Relaxed point defects in LuCdBO4 (Pnma)

Each is one defect in a periodic cell, named by the atoms that it adds and removes. Nearby atoms may have rearranged, and its site needn't be the most stable one. Unless it was free, the lattice is the bulk crystal's, which may come from another functional.

One interstitial H atom (B12Cd12HLu12O48, charge +1), loosely relaxed in r2SCAN:
85
Lattice="0 0 9.4931 10.239 0 0 0 10.5613 0" pbc="T T T"
O 2.619 0.87 0.036
O 2.533 7.912 0.045
O 2.507 4.332 0.088
Lu 3.964 2.629 0.907
Lu 3.973 6.162 0.87
Lu 3.991 9.682 0.892
O 5.228 0.881 1.106
O 5.187 4.402 1.086
O 5.21 7.914 1.08
Cd 0.726 0.786 1.184
B 8.21 2.628 1.247
B 8.22 6.165 1.24
B 8.193 9.681 1.238
O 9.594 6.154 1.438
O 9.585 2.577 1.468
O 9.571 9.668 1.467
Cd 0.86 4.378 1.622
Cd 0.91 7.883 1.617
O 7.42 2.672 2.375
O 2.32 6.114 2.399
O 7.439 6.171 2.38
O 2.283 9.693 2.366
O 7.422 9.689 2.375
O 2.225 2.42 2.465
Cd 5.976 0.889 3.197
H 1.03 1.545 3.235
Cd 5.977 4.431 3.151
Cd 5.984 7.932 3.165
O 4.424 2.676 3.293
O 4.471 6.18 3.348
O 4.443 9.694 3.309
B 3.101 6.149 3.538
B 3.066 9.702 3.503
O 0.266 1.001 3.616
B 3.075 2.578 3.553
O 0.086 4.398 3.687
O 0.098 7.924 3.672
Lu 9.13 9.677 3.847
Lu 9.036 2.711 3.924
Lu 9.102 6.175 3.892
O 7.76 0.884 4.678
O 7.653 4.405 4.713
O 7.697 7.992 4.688
O 2.568 2.618 4.838
O 2.555 6.154 4.81
O 2.547 9.712 4.788
Lu 1.125 4.414 5.642
Lu 1.134 7.934 5.618
Lu 1.153 0.888 5.709
O 10.134 2.63 5.835
O 10.138 6.173 5.837
O 10.139 9.726 5.781
B 7.144 0.882 5.928
O 5.763 0.893 6.01
B 7.105 4.411 5.988
B 7.13 7.948 5.952
O 5.757 7.917 6.115
O 5.736 4.411 6.168
Cd 4.261 9.678 6.315
Cd 4.252 2.657 6.369
Cd 4.218 6.169 6.359
O 2.823 0.877 7.128
O 7.872 0.878 7.101
O 7.888 4.411 7.122
O 2.792 7.944 7.13
O 7.895 7.931 7.102
O 2.77 4.39 7.171
Cd 9.297 9.665 7.827
Cd 9.304 2.664 7.872
Cd 9.344 6.174 7.907
O 0.679 0.868 8.139
O 0.607 4.392 8.097
O 0.629 7.961 8.054
B 2.072 0.871 8.269
B 1.979 4.371 8.301
B 2.001 7.94 8.263
O 5.014 2.628 8.443
O 5.009 6.162 8.421
O 5.025 9.69 8.411
Lu 6.235 7.917 8.629
Lu 6.24 0.882 8.658
Lu 6.227 4.4 8.652
O 7.696 2.631 9.461
O 7.683 6.169 9.46
O 7.692 9.689 9.452

One interstitial H atom (B12Cd12HLu12O48, charge -1), loosely relaxed in r2SCAN:
85
Lattice="0 0 9.4931 10.239 0 0 0 10.5613 0" pbc="T T T"
O 2.536 7.92 0.045
O 2.558 0.878 0.058
O 2.537 4.392 0.061
Lu 4 2.629 0.851
O 9.705 2.628 0.923
Lu 3.971 6.154 0.87
Lu 3.994 9.692 0.867
O 5.242 0.88 1.091
B 8.324 2.653 1.137
O 5.215 4.401 1.091
O 5.204 7.914 1.082
B 8.244 6.158 1.215
B 8.245 9.654 1.208
O 9.615 6.135 1.423
O 9.615 9.698 1.423
Cd 0.861 0.927 1.648
Cd 0.884 7.921 1.585
Cd 0.856 4.329 1.664
O 7.455 6.163 2.345
O 7.455 9.618 2.334
O 2.371 2.634 2.396
O 7.746 2.662 2.38
O 2.307 6.116 2.393
O 2.32 9.71 2.387
Cd 6.059 0.843 3.135
Cd 6.045 4.4 3.117
Cd 6.019 7.907 3.148
O 4.53 2.632 3.343
O 4.477 6.156 3.303
O 4.486 9.667 3.301
B 3.155 2.637 3.531
B 3.112 6.14 3.515
B 3.12 9.688 3.511
O 0.117 7.909 3.649
O 0.025 0.978 3.705
O 10.237 4.274 3.714
Lu 9.128 6.137 3.863
Lu 9.112 9.695 3.87
Lu 8.901 2.597 4.269
O 7.632 0.618 4.689
O 7.611 4.594 4.713
O 7.686 7.884 4.685
O 2.599 2.646 4.795
O 2.587 6.146 4.792
O 2.601 9.688 4.79
Lu 1.167 0.873 5.622
Lu 1.147 4.39 5.622
Lu 1.15 7.913 5.59
H 7.276 2.469 5.772
O 10.174 6.156 5.795
O 10.19 9.671 5.784
B 7.134 7.905 5.949
B 7.156 1.171 5.955
O 10.221 2.628 5.976
B 7.102 4.45 5.999
O 5.76 7.914 6.137
O 5.744 0.926 6.222
O 5.734 4.441 6.216
Cd 4.27 2.639 6.339
Cd 4.308 9.717 6.322
Cd 4.228 6.175 6.369
O 2.831 0.867 7.138
O 7.948 0.877 7.144
O 2.811 4.406 7.142
O 7.914 4.465 7.116
O 2.798 7.938 7.13
O 7.906 7.902 7.094
Cd 9.311 9.694 7.813
Cd 9.358 6.164 7.864
O 0.679 0.786 8.05
Cd 9.393 2.601 8.024
O 0.654 4.455 8.051
O 0.635 7.924 8.057
B 2.037 0.84 8.269
B 2.015 4.42 8.274
B 2.003 7.928 8.258
O 5.003 2.65 8.428
O 5.019 6.17 8.442
O 5.028 9.67 8.433
Lu 6.26 0.891 8.577
Lu 6.248 4.391 8.624
Lu 6.258 7.921 8.633
O 7.706 6.177 9.44
O 7.706 9.647 9.433
O 7.555 2.669 9.476

One interstitial H atom (B12Cd12HLu12O48, atomic moments summing to 0.6 μB), loosely relaxed in r2SCAN:
85
Lattice="0 0 9.4931 10.239 0 0 0 10.5613 0" pbc="T T T"
O 7.653 2.681 0.03
O 2.538 7.901 0.048
O 7.665 9.648 0.007
O 2.519 4.378 0.079
Cd 0.445 0.863 0.887
Lu 3.945 2.623 0.902
Lu 3.973 6.168 0.877
Lu 3.969 9.686 0.89
O 5.195 0.879 1.141
O 5.178 4.403 1.084
O 5.205 7.922 1.084
B 8.227 6.163 1.248
B 8.127 2.704 1.322
B 8.152 9.625 1.293
O 9.598 6.16 1.439
O 9.519 9.559 1.542
O 9.487 2.752 1.595
Cd 0.872 4.387 1.636
Cd 0.902 7.905 1.627
O 2.225 2.466 2.422
O 7.323 2.655 2.443
O 2.327 6.125 2.409
O 7.443 6.164 2.388
O 2.308 9.632 2.379
O 7.369 9.696 2.423
H 0.994 1.399 3.114
Cd 5.963 4.432 3.168
Cd 5.985 7.928 3.17
Cd 5.942 0.888 3.256
O 4.407 2.699 3.293
O 4.456 9.666 3.347
O 4.476 6.181 3.37
B 3.05 2.614 3.526
B 3.075 9.653 3.515
O 0.238 0.966 3.588
B 3.102 6.154 3.55
O 0.101 4.419 3.72
O 0.106 7.911 3.704
Lu 9.047 2.709 3.921
Lu 9.11 6.175 3.901
Lu 9.128 9.675 3.857
O 7.831 0.879 4.685
O 7.669 4.417 4.726
O 7.704 7.965 4.706
O 2.548 2.652 4.812
O 2.557 6.159 4.821
O 2.546 9.673 4.796
Lu 1.121 7.931 5.646
Lu 1.203 0.885 5.66
Lu 1.121 4.412 5.659
O 10.14 2.621 5.831
O 10.144 9.731 5.788
O 5.767 0.902 5.853
B 7.152 0.886 5.896
O 10.122 6.172 5.851
B 7.126 4.409 5.999
B 7.149 7.943 5.973
O 5.774 7.906 6.139
O 5.753 4.424 6.169
Cd 4.289 2.661 6.331
Cd 4.306 9.675 6.292
Cd 4.219 6.171 6.366
O 2.969 0.879 7.046
O 7.808 0.881 7.111
O 7.9 4.384 7.138
O 2.806 7.95 7.136
O 7.913 7.952 7.123
O 2.794 4.383 7.165
O 0.813 0.86 7.913
Cd 9.34 2.617 7.916
Cd 9.352 6.169 7.926
Cd 9.331 9.71 7.872
O 0.626 4.401 8.081
O 0.639 7.943 8.054
B 2.185 0.866 8.172
B 1.996 4.387 8.291
B 2.011 7.932 8.266
O 5.033 2.619 8.439
O 5.012 6.165 8.429
O 5.044 9.705 8.41
Lu 6.237 7.925 8.635
Lu 6.255 0.883 8.74
Lu 6.227 4.399 8.655
O 2.634 0.864 9.465
O 7.683 6.167 9.469
